Relaxed structures from a DFT study of interstitial F at the Frank partial of interstitial type in Si (Fd-3m)

They can include metastable forms and reference structures, such as a clean host or a free molecule. Learned potentials proposed many of the starting structures, and made any amorphous part.

The defect in the dipole's cell (FSi624, charge -1), relaxed in r2SCAN:
625
Lattice="20.0514 -20.3168 -0.0005 20.2121 20.3168 -0.0013 0 0 15.3992" pbc="T T T"
Si 25.356 -12.393 0.012
Si 25.376 -10.05 0.045
Si 18.649 -9.763 0.017
Si 14.117 -9.17 0.007
Si 20.898 -9.011 0.033
Si 14.137 -6.778 0.043
Si 27.817 2.944 0.008
Si 25.553 6.803 0.043
Si 18.796 9.02 0.031
Si 25.575 9.193 0.005
Si 21.042 9.776 0.014
Si 14.326 10.043 0.041
Si 14.345 12.386 0.003
Si 27.661 -9.523 0.084
Si 27.66 -7.141 0.096
Si 20.928 -6.659 0.068
Si 29.933 -6.592 0.083
Si 23.208 -5.97 0.084
Si 16.372 -5.904 0.063
Si 29.962 -4.203 0.138
Si 23.254 -3.591 0.121
Si 16.384 -3.523 0.11
Si 25.543 -2.879 0.141
Si 11.801 -2.816 0.118
Si 18.662 -2.741 0.116
Si 27.545 0.502 0.105
Si 21.026 2.753 0.115
Si 23.301 3.544 0.104
Si 16.446 3.6 0.129
Si 23.32 5.923 0.059
Si 16.491 5.975 0.087
Si 9.776 6.555 0.116
Si 18.769 6.669 0.07
Si 12.045 7.119 0.091
Si 12.046 9.491 0.06
Si 18.705 -0.368 0.182
Si 25.396 -0.449 0.179
Si 20.978 0.38 0.179
Si 14.161 2.887 0.155
Si 9.755 4.16 0.167
Si 14.172 0.466 0.272
Si 11.912 -0.299 0.423
Si 8.3 -1.339 1.476
Si 6.013 -1.136 1.603
F 28.139 0.236 1.598
Si 31.23 1.219 1.638
Si 33.739 -1.143 1.694
Si 5.951 1.125 1.659
Si 33.558 1.115 1.686
Si 3.841 1.956 1.747
Si 22.087 18.353 1.741
Si 19.737 -19.149 1.765
Si 6.387 -4.765 1.843
Si 8.505 -3.635 1.841
Si 35.854 -1.956 1.753
Si 37.799 1.971 1.758
Si 22.13 16.012 1.838
Si 19.939 19.158 1.764
Si 24.113 -16.062 1.872
Si 17.552 -16.003 1.852
Si 19.747 -15.207 1.863
Si 26.44 -13.254 1.936
Si 13.061 -13.237 1.88
Si 19.75 -12.875 1.901
Si 15.249 -12.249 1.897
Si 21.985 -12.145 1.917
Si 15.269 -9.887 1.929
Si 10.81 -9.579 1.898
Si 17.499 -9.025 1.946
Si 10.858 -7.199 1.891
Si 33.348 -4.758 1.896
Si 35.634 -4.259 1.866
Si 31.138 3.567 1.866
Si 6.357 4.738 1.895
Si 33.264 4.744 1.856
Si 28.84 7.208 1.898
Si 22.191 9.037 1.942
Si 28.887 9.588 1.896
Si 24.418 9.899 1.926
Si 17.707 12.151 1.913
Si 24.429 12.255 1.888
Si 19.939 12.886 1.895
Si 13.264 13.233 1.926
Si 26.614 13.226 1.868
Si 19.937 15.217 1.856
Si 28.743 -10.451 2.01
Si 22.014 -9.809 1.954
Si 24.29 -9.182 1.972
Si 31.025 -7.572 1.972
Si 24.323 -6.817 2.004
Si 17.523 -6.662 1.983
Si 26.603 -6.191 2.024
Si 12.98 -6.037 1.971
Si 19.787 -5.883 1.998
Si 12.969 -3.599 2.033
Si 19.818 -3.518 2.035
Si 22.106 -2.784 2.048
Si 15.23 -2.742 2.043
Si 24.463 2.761 2.031
Si 19.878 3.53 2.038
Si 26.727 3.61 2.022
Si 19.911 5.894 1.998
Si 26.716 6.049 1.969
Si 13.107 6.196 2.029
Si 22.172 6.676 1.982
Si 15.386 6.82 2.009
Si 8.693 7.489 2.026
Si 15.41 9.182 1.972
Si 17.684 9.816 1.952
Si 10.97 10.39 1.982
Si 26.666 -3.783 2.062
Si 28.988 -3.286 2.135
Si 22.131 -0.407 2.109
Si 17.567 0.419 2.114
Si 17.591 2.795 2.056
Si 10.788 3.153 2.128
Si 13.068 3.792 2.07
Si 15.302 -0.346 2.169
Si 24.397 0.368 2.156
Si 10.874 0.716 2.422
Si 8.824 -0.068 3.338
Si 5.035 -1.925 3.549
Si 30.938 -0.047 3.599
Si 7.15 1.596 3.579
Si 34.623 1.917 3.59
Si 20.752 -18.345 3.693
Si 32.642 -1.652 3.656
Si 29.069 -1.435 3.68
Si 2.881 -1.156 3.656
Si 36.837 -1.153 3.688
Si 2.84 1.156 3.671
Si 36.786 1.162 3.668
Si 18.926 18.355 3.693
Si 20.825 -16.003 3.783
Si 23.041 -15.264 3.8
Si 16.449 -15.239 3.779
Si 23.075 -12.951 3.839
Si 16.425 -12.915 3.816
Si 18.639 -12.103 3.829
Si 11.956 -10.239 3.824
Si 9.709 -6.542 3.805
Si 5.182 -4.214 3.758
Si 9.729 -4.152 3.788
Si 32.247 -3.935 3.812
Si 7.44 3.881 3.817
Si 29.96 4.16 3.813
Si 34.491 4.212 3.769
Si 29.987 6.551 3.818
Si 32.119 7.712 3.81
Si 27.74 10.251 3.82
Si 21.05 12.115 3.824
Si 27.785 12.615 3.797
Si 23.261 12.926 3.808
Si 16.618 12.952 3.835
Si 23.225 15.247 3.768
Si 16.65 15.266 3.798
Si 18.862 16.011 3.778
Si 25.354 -12.396 3.862
Si 25.375 -10.054 3.894
Si 18.652 -9.761 3.866
Si 27.657 -9.529 3.929
Si 14.117 -9.171 3.857
Si 20.902 -9.007 3.882
Si 27.677 -7.152 3.937
Si 14.138 -6.778 3.892
Si 20.937 -6.655 3.918
Si 29.978 -6.723 3.927
Si 23.218 -5.96 3.93
Si 16.373 -5.903 3.912
Si 23.325 5.918 3.908
Si 16.492 5.976 3.938
Si 18.77 6.669 3.919
Si 25.56 6.795 3.889
Si 18.796 9.02 3.881
Si 25.577 9.186 3.85
Si 12.042 9.505 3.927
Si 21.043 9.774 3.863
Si 14.325 10.045 3.895
Si 14.342 12.387 3.86
Si 29.96 -4.395 3.988
Si 23.262 -3.58 3.962
Si 16.387 -3.522 3.96
Si 25.549 -2.867 3.983
Si 11.8 -2.816 3.967
Si 18.666 -2.74 3.966
Si 18.712 -0.367 4.029
Si 20.988 0.379 4.027
Si 21.034 2.752 3.965
Si 27.903 2.824 3.972
Si 14.162 2.888 4.006
Si 23.312 3.538 3.955
Si 16.447 3.6 3.978
Si 9.753 4.162 4.018
Si 9.775 6.558 3.969
Si 12.042 7.129 3.951
Si 25.546 -0.441 4.109
Si 14.172 0.467 4.121
Si 11.911 -0.299 4.272
Si 27.781 0.356 4.445
Si 8.298 -1.339 5.325
Si 6.011 -1.135 5.452
Si 5.948 1.126 5.509
Si 33.731 1.129 5.537
Si 31.457 1.333 5.462
Si 19.738 -19.146 5.614
Si 35.888 -1.965 5.639
Si 33.789 -1.135 5.588
Si 3.838 1.956 5.597
Si 37.8 1.975 5.602
Si 22.086 18.354 5.59
Si 19.939 19.159 5.615
Si 24.113 -16.061 5.721
Si 17.553 -15.998 5.698
Si 19.749 -15.203 5.711
Si 13.079 -13.218 5.732
Si 19.756 -12.87 5.75
Si 15.261 -12.237 5.746
Si 10.809 -9.577 5.746
Si 10.858 -7.198 5.739
Si 6.387 -4.766 5.692
Si 33.337 -4.751 5.745
Si 35.631 -4.262 5.723
Si 8.505 -3.635 5.69
Si 28.938 -2.99 5.735
Si 31.184 3.636 5.715
Si 6.358 4.74 5.745
Si 33.3 4.771 5.709
Si 28.836 7.214 5.748
Si 28.886 9.592 5.745
Si 24.43 12.253 5.735
Si 19.938 12.886 5.744
Si 26.614 13.226 5.717
Si 19.938 15.217 5.706
Si 22.13 16.014 5.687
Si 26.44 -13.252 5.786
Si 21.992 -12.137 5.766
Si 15.276 -9.879 5.778
Si 22.024 -9.798 5.803
Si 24.302 -9.163 5.819
Si 17.505 -9.02 5.795
Si 24.347 -6.792 5.846
Si 17.527 -6.658 5.832
Si 12.98 -6.036 5.819
Si 19.791 -5.88 5.845
Si 19.912 5.894 5.846
Si 26.712 6.057 5.822
Si 22.173 6.674 5.829
Si 22.192 9.036 5.79
Si 15.409 9.184 5.824
Si 17.683 9.817 5.802
Si 24.419 9.896 5.771
Si 17.706 12.152 5.764
Si 13.263 13.241 5.789
Si 28.743 -10.443 5.861
Si 31.022 -7.55 5.876
Si 26.635 -6.159 5.857
Si 26.684 -3.737 5.879
Si 12.969 -3.599 5.881
Si 19.826 -3.516 5.885
Si 22.115 -2.781 5.895
Si 15.23 -2.741 5.892
Si 17.592 2.795 5.904
Si 24.467 2.759 5.887
Si 19.879 3.53 5.885
Si 26.723 3.624 5.879
Si 13.067 3.793 5.921
Si 13.106 6.198 5.883
Si 15.385 6.821 5.859
Si 8.692 7.495 5.878
Si 10.968 10.407 5.868
Si 22.131 -0.404 5.959
Si 15.303 -0.346 6.016
Si 17.569 0.418 5.96
Si 24.398 0.365 6.002
Si 10.787 3.154 5.978
Si 10.872 0.717 6.271
Si 28.738 -0.637 6.501
Si 8.822 -0.067 7.187
Si 30.847 0.083 7.302
Si 5.034 -1.924 7.399
Si 7.146 1.596 7.43
Si 20.75 -18.342 7.545
Si 32.534 -1.586 7.476
Si 2.879 -1.156 7.507
Si 2.837 1.157 7.523
Si 36.834 1.166 7.539
Si 34.687 1.936 7.469
Si 20.827 -15.999 7.632
Si 23.044 -15.259 7.649
Si 16.465 -15.228 7.632
Si 5.183 -4.213 7.607
Si 9.728 -4.152 7.638
Si 36.871 -1.147 7.556
Si 34.51 4.228 7.626
Si 27.785 12.616 7.646
Si 23.226 15.249 7.616
Si 18.863 16.009 7.63
Si 18.951 18.351 7.557
Si 16.434 -12.906 7.667
Si 23.081 -12.944 7.688
Si 25.36 -12.384 7.711
Si 18.646 -12.096 7.679
Si 11.958 -10.233 7.673
Si 25.383 -10.038 7.742
Si 18.658 -9.755 7.715
Si 14.119 -9.167 7.706
Si 20.907 -9.001 7.73
Si 14.139 -6.775 7.741
Si 9.709 -6.542 7.654
Si 29.906 -4.085 7.724
Si 32.238 -3.878 7.654
Si 7.44 3.881 7.667
Si 29.966 4.18 7.661
Si 29.988 6.565 7.666
Si 25.553 6.804 7.739
Si 32.123 7.721 7.658
Si 18.796 9.02 7.729
Si 25.574 9.193 7.7
Si 21.042 9.776 7.71
Si 14.324 10.047 7.749
Si 27.739 10.253 7.669
Si 21.05 12.116 7.672
Si 14.343 12.39 7.714
Si 23.26 12.93 7.654
Si 16.62 12.952 7.69
Si 16.648 15.266 7.652
Si 27.667 -9.503 7.779
Si 27.676 -7.116 7.783
Si 20.942 -6.648 7.764
Si 29.934 -6.514 7.765
Si 23.226 -5.952 7.774
Si 16.374 -5.902 7.76
Si 23.279 -3.572 7.811
Si 16.388 -3.522 7.808
Si 11.8 -2.817 7.816
Si 25.573 -2.845 7.824
Si 18.666 -2.74 7.813
Si 21.03 2.753 7.814
Si 23.307 3.541 7.803
Si 16.445 3.6 7.825
Si 23.321 5.921 7.758
Si 16.491 5.975 7.786
Si 9.775 6.559 7.819
Si 18.768 6.67 7.766
Si 12.043 7.127 7.809
Si 12.043 9.503 7.79
Si 18.708 -0.367 7.877
Si 20.981 0.38 7.873
Si 14.16 2.886 7.854
Si 27.871 2.901 7.852
Si 9.753 4.162 7.869
Si 25.52 -0.42 7.977
Si 14.169 0.466 7.967
Si 11.909 -0.299 8.119
Si 27.738 0.444 8.26
Si 8.299 -1.338 9.174
Si 6.012 -1.135 9.302
Si 31.404 1.359 9.254
Si 33.735 -1.116 9.401
Si 5.945 1.126 9.361
Si 33.686 1.146 9.36
Si 3.834 1.958 9.45
Si 22.096 18.352 9.448
Si 19.753 -19.146 9.477
Si 6.388 -4.764 9.541
Si 8.506 -3.633 9.54
Si 35.845 -1.949 9.466
Si 37.821 1.979 9.474
Si 22.133 16.01 9.539
Si 19.952 19.16 9.476
Si 24.114 -16.059 9.571
Si 17.56 -15.995 9.552
Si 19.754 -15.201 9.563
Si 13.082 -13.209 9.579
Si 26.442 -13.247 9.635
Si 19.757 -12.869 9.601
Si 15.265 -12.232 9.596
Si 21.991 -12.138 9.617
Si 15.277 -9.875 9.628
Si 10.81 -9.575 9.596
Si 17.506 -9.018 9.644
Si 10.858 -7.197 9.589
Si 33.323 -4.732 9.583
Si 35.62 -4.25 9.568
Si 31.187 3.658 9.563
Si 6.358 4.743 9.594
Si 33.306 4.783 9.56
Si 28.835 7.222 9.598
Si 22.189 9.041 9.637
Si 28.886 9.597 9.595
Si 24.413 9.911 9.615
Si 17.709 12.15 9.616
Si 24.427 12.262 9.582
Si 19.941 12.884 9.596
Si 26.615 13.228 9.566
Si 13.252 13.258 9.631
Si 19.94 15.215 9.557
Si 28.742 -10.433 9.708
Si 22.019 -9.802 9.652
Si 24.295 -9.17 9.669
Si 30.996 -7.475 9.687
Si 24.325 -6.803 9.698
Si 17.527 -6.657 9.681
Si 26.606 -6.177 9.712
Si 12.98 -6.036 9.669
Si 19.791 -5.88 9.693
Si 26.644 -3.762 9.745
Si 12.969 -3.599 9.731
Si 19.824 -3.516 9.732
Si 22.114 -2.781 9.74
Si 15.23 -2.743 9.74
Si 24.452 2.769 9.742
Si 19.869 3.533 9.729
Si 26.698 3.669 9.746
Si 19.907 5.896 9.693
Si 26.697 6.09 9.682
Si 13.108 6.193 9.733
Si 22.165 6.681 9.674
Si 15.386 6.82 9.709
Si 8.694 7.502 9.727
Si 15.412 9.182 9.674
Si 17.685 9.815 9.653
Si 10.956 10.454 9.701
Si 28.918 -3.101 9.76
Si 22.11 -0.404 9.81
Si 17.556 0.418 9.804
Si 17.585 2.795 9.751
Si 10.788 3.153 9.828
Si 13.068 3.789 9.771
Si 15.296 -0.348 9.863
Si 24.368 0.371 9.859
Si 10.875 0.715 10.121
Si 28.806 -0.668 10.164
Si 8.824 -0.068 11.037
Si 30.854 0.09 11.112
Si 5.042 -1.925 11.252
Si 32.529 -1.586 11.317
Si 7.15 1.597 11.277
Si 34.642 1.932 11.311
Si 20.752 -18.342 11.409
Si 2.889 -1.155 11.36
Si 36.837 -1.147 11.392
Si 2.84 1.157 11.38
Si 36.799 1.167 11.383
Si 18.926 18.354 11.398
Si 20.827 -15.999 11.485
Si 23.044 -15.26 11.5
Si 16.463 -15.231 11.483
Si 16.43 -12.909 11.517
Si 23.078 -12.946 11.539
Si 18.643 -12.1 11.53
Si 11.957 -10.235 11.523
Si 9.71 -6.54 11.504
Si 5.185 -4.215 11.458
Si 9.729 -4.151 11.488
Si 32.247 -3.877 11.512
Si 7.441 3.882 11.515
Si 29.96 4.175 11.504
Si 34.507 4.226 11.476
Si 29.985 6.563 11.514
Si 32.122 7.718 11.507
Si 25.564 9.221 11.547
Si 27.739 10.258 11.52
Si 21.053 12.114 11.524
Si 27.786 12.62 11.497
Si 23.264 12.926 11.508
Si 16.615 12.955 11.534
Si 23.228 15.246 11.469
Si 16.645 15.27 11.493
Si 18.86 16.011 11.476
Si 25.358 -12.388 11.561
Si 25.377 -10.043 11.593
Si 18.653 -9.759 11.566
Si 27.661 -9.513 11.63
Si 14.118 -9.168 11.556
Si 20.902 -9.007 11.581
Si 27.659 -7.128 11.637
Si 14.138 -6.776 11.591
Si 20.931 -6.656 11.616
Si 29.923 -6.548 11.636
Si 23.211 -5.965 11.629
Si 16.373 -5.903 11.61
Si 23.28 3.554 11.643
Si 23.309 5.934 11.605
Si 16.493 5.973 11.637
Si 18.77 6.668 11.618
Si 25.529 6.846 11.579
Si 12.041 7.136 11.647
Si 18.798 9.018 11.58
Si 12.038 9.518 11.62
Si 21.044 9.775 11.562
Si 14.323 10.05 11.593
Si 14.337 12.394 11.555
Si 29.929 -4.144 11.667
Si 23.251 -3.587 11.666
Si 16.386 -3.524 11.658
Si 25.537 -2.875 11.685
Si 11.801 -2.817 11.666
Si 18.663 -2.742 11.662
Si 18.685 -0.369 11.721
Si 20.945 0.382 11.71
Si 21.012 2.756 11.659
Si 14.163 2.882 11.704
Si 27.873 2.862 11.663
Si 16.447 3.598 11.677
Si 9.754 4.163 11.717
Si 9.775 6.561 11.667
Si 25.502 -0.449 11.803
Si 14.173 0.463 11.819
Si 11.912 -0.3 11.971
Si 27.758 0.336 11.991
Si 8.303 -1.338 13.026
Si 31.357 1.328 13.122
Si 6.016 -1.136 13.154
Si 5.954 1.125 13.21
Si 33.649 1.139 13.212
Si 19.725 -19.146 13.327
Si 35.833 -1.949 13.315
Si 33.718 -1.123 13.255
Si 3.845 1.958 13.3
Si 37.782 1.973 13.328
Si 22.09 18.353 13.29
Si 19.943 19.16 13.314
Si 24.115 -16.059 13.422
Si 17.551 -16 13.404
Si 19.747 -15.206 13.414
Si 13.077 -13.216 13.429
Si 15.26 -12.238 13.446
Si 10.81 -9.575 13.446
Si 10.858 -7.197 13.439
Si 6.388 -4.765 13.393
Si 33.336 -4.744 13.435
Si 35.628 -4.253 13.416
Si 8.506 -3.634 13.39
Si 31.182 3.64 13.403
Si 6.359 4.741 13.444
Si 33.301 4.773 13.409
Si 28.837 7.22 13.445
Si 28.886 9.597 13.445
Si 24.429 12.259 13.441
Si 19.941 12.885 13.443
Si 26.615 13.227 13.419
Si 19.939 15.216 13.404
Si 22.131 16.012 13.387
Si 26.442 -13.25 13.485
Si 19.75 -12.875 13.452
Si 21.985 -12.145 13.467
Si 15.273 -9.88 13.478
Si 22.012 -9.809 13.503
Si 24.288 -9.181 13.522
Si 17.502 -9.022 13.495
Si 31.005 -7.509 13.543
Si 17.523 -6.66 13.532
Si 12.981 -6.036 13.52
Si 19.785 -5.884 13.545
Si 26.66 3.706 13.515
Si 19.909 5.895 13.548
Si 26.686 6.113 13.492
Si 22.167 6.68 13.532
Si 22.19 9.04 13.492
Si 15.412 9.182 13.519
Si 17.685 9.816 13.5
Si 24.416 9.905 13.478
Si 10.96 10.431 13.545
Si 17.709 12.151 13.46
Si 13.256 13.247 13.48
Si 28.742 -10.44 13.559
Si 24.312 -6.817 13.552
Si 26.592 -6.203 13.572
Si 26.621 -3.794 13.603
Si 12.969 -3.599 13.581
Si 19.815 -3.521 13.585
Si 22.102 -2.787 13.596
Si 15.23 -2.742 13.592
Si 22.068 -0.409 13.633
Si 17.588 2.795 13.606
Si 24.428 2.774 13.567
Si 19.872 3.532 13.587
Si 13.069 3.788 13.616
Si 13.108 6.191 13.572
Si 15.386 6.819 13.556
Si 8.694 7.497 13.577
Si 28.9 -3.168 13.656
Si 15.3 -0.347 13.719
Si 17.563 0.418 13.663
Si 24.304 0.373 13.651
Si 10.788 3.152 13.676
Si 28.795 -0.72 13.964
Si 10.876 0.715 13.971
Si 8.827 -0.068 14.888
Si 30.808 0.033 14.982
Si 5.036 -1.925 15.1
Si 7.153 1.595 15.129
Si 20.753 -18.344 15.246
Si 32.516 -1.611 15.173
Si 2.881 -1.157 15.206
Si 36.847 -1.149 15.232
Si 2.841 1.155 15.222
Si 36.757 1.163 15.242
Si 34.581 1.912 15.186
Si 18.934 18.353 15.24
Si 20.826 -16.002 15.334
Si 23.043 -15.262 15.349
Si 16.45 -15.241 15.335
Si 5.183 -4.214 15.308
Si 9.729 -4.152 15.338
Si 29.96 4.161 15.342
Si 34.491 4.212 15.332
Si 27.786 12.616 15.349
Si 23.225 15.249 15.319
Si 16.65 15.266 15.343
Si 18.863 16.011 15.324
Si 16.422 -12.917 15.369
Si 23.076 -12.949 15.389
Si 18.636 -12.105 15.38
Si 11.956 -10.237 15.373
Si 9.71 -6.542 15.355
Si 32.267 -3.905 15.365
Si 7.441 3.881 15.366
Si 29.987 6.553 15.362
Si 32.119 7.715 15.355
Si 27.74 10.252 15.372
Si 21.05 12.116 15.374
Si 23.26 12.929 15.36
Si 16.621 12.952 15.381
